Relaxed crystal structures

Gd3Pt4 (R-3), relaxed in r2SCAN:
{"group": "R-3", "cell": {"a": 13.339, "c": 5.722}, "sites": [["Gd", "18f", 0.0425, 0.2095, 0.239], ["Pt", "3a", 0, 0, 0], ["Pt", "3b", 0, 0, 0.5], ["Pt", "18f", 0.0548, 0.2747, 0.7213]]}

CaGdPt2 (Fm-3m), relaxed in r2SCAN:
{"group": "Fm-3m", "cell": {"a": 6.967}, "sites": [["Ca", "4a", 0, 0, 0], ["Gd", "4b", 0.5, 0.5, 0.5], ["Pt", "8c", 0.25, 0.25, 0.25]]}

SrGdPt2 (Pmmn), relaxed in r2SCAN:
{"group": "Pmmn", "origin": 2, "cell": {"a": 3.993, "b": 4.448, "c": 11.069}, "sites": [["Sr", "2a", 0.25, 0.25, 0.114], ["Gd", "2b", 0.25, 0.75, 0.3937], ["Pt", "2a", 0.25, 0.25, 0.8083], ["Pt", "2b", 0.25, 0.75, 0.6502]]}

BaGdPt2 (Pmmn), relaxed in r2SCAN:
{"group": "Pmmn", "origin": 2, "cell": {"a": 4.051, "b": 4.447, "c": 11.686}, "sites": [["Ba", "2a", 0.25, 0.25, 0.1219], ["Gd", "2b", 0.25, 0.75, 0.4], ["Pt", "2a", 0.25, 0.25, 0.7929], ["Pt", "2b", 0.25, 0.75, 0.6408]]}

BaGd3Pt4 (Pmmn), relaxed in r2SCAN:
{"group": "Pmmn", "origin": 2, "cell": {"a": 3.936, "b": 4.432, "c": 22.433}, "sites": [["Ba", "2a", 0.25, 0.25, 0.0646], ["Gd", "2b", 0.25, 0.75, 0.2117], ["Gd", "2b", 0.25, 0.75, 0.6832], ["Gd", "2a", 0.25, 0.25, 0.5526], ["Pt", "2a", 0.25, 0.25, 0.8896], ["Pt", "2b", 0.25, 0.75, 0.8096], ["Pt", "2b", 0.25, 0.75, 0.3413], ["Pt", "2a", 0.25, 0.25, 0.4235]]}

BaGd3Pt4 (Pmmn), relaxed in BEEF-vdW:
{"group": "Pmmn", "origin": 2, "cell": {"a": 3.958, "b": 4.551, "c": 22.603}, "sites": [["Ba", "2a", 0.25, 0.25, 0.064], ["Gd", "2b", 0.25, 0.75, 0.2097], ["Gd", "2b", 0.25, 0.75, 0.6834], ["Gd", "2a", 0.25, 0.25, 0.5534], ["Pt", "2a", 0.25, 0.25, 0.8934], ["Pt", "2b", 0.25, 0.75, 0.8101], ["Pt", "2b", 0.25, 0.75, 0.3397], ["Pt", "2a", 0.25, 0.25, 0.4241]]}

BaGdPt2 (Pmn21), relaxed in r2SCAN:
{"group": "Pmn2_1", "cell": {"a": 4.535, "b": 7.843, "c": 5.845}, "sites": [["Ba", "2a", 0, 0.9287, 0.137], ["Gd", "2a", 0, 0.436, 0.3549], ["Pt", "2a", 0, 0.7467, 0.6463], ["Pt", "2a", 0, 0.3316, 0.843]]}
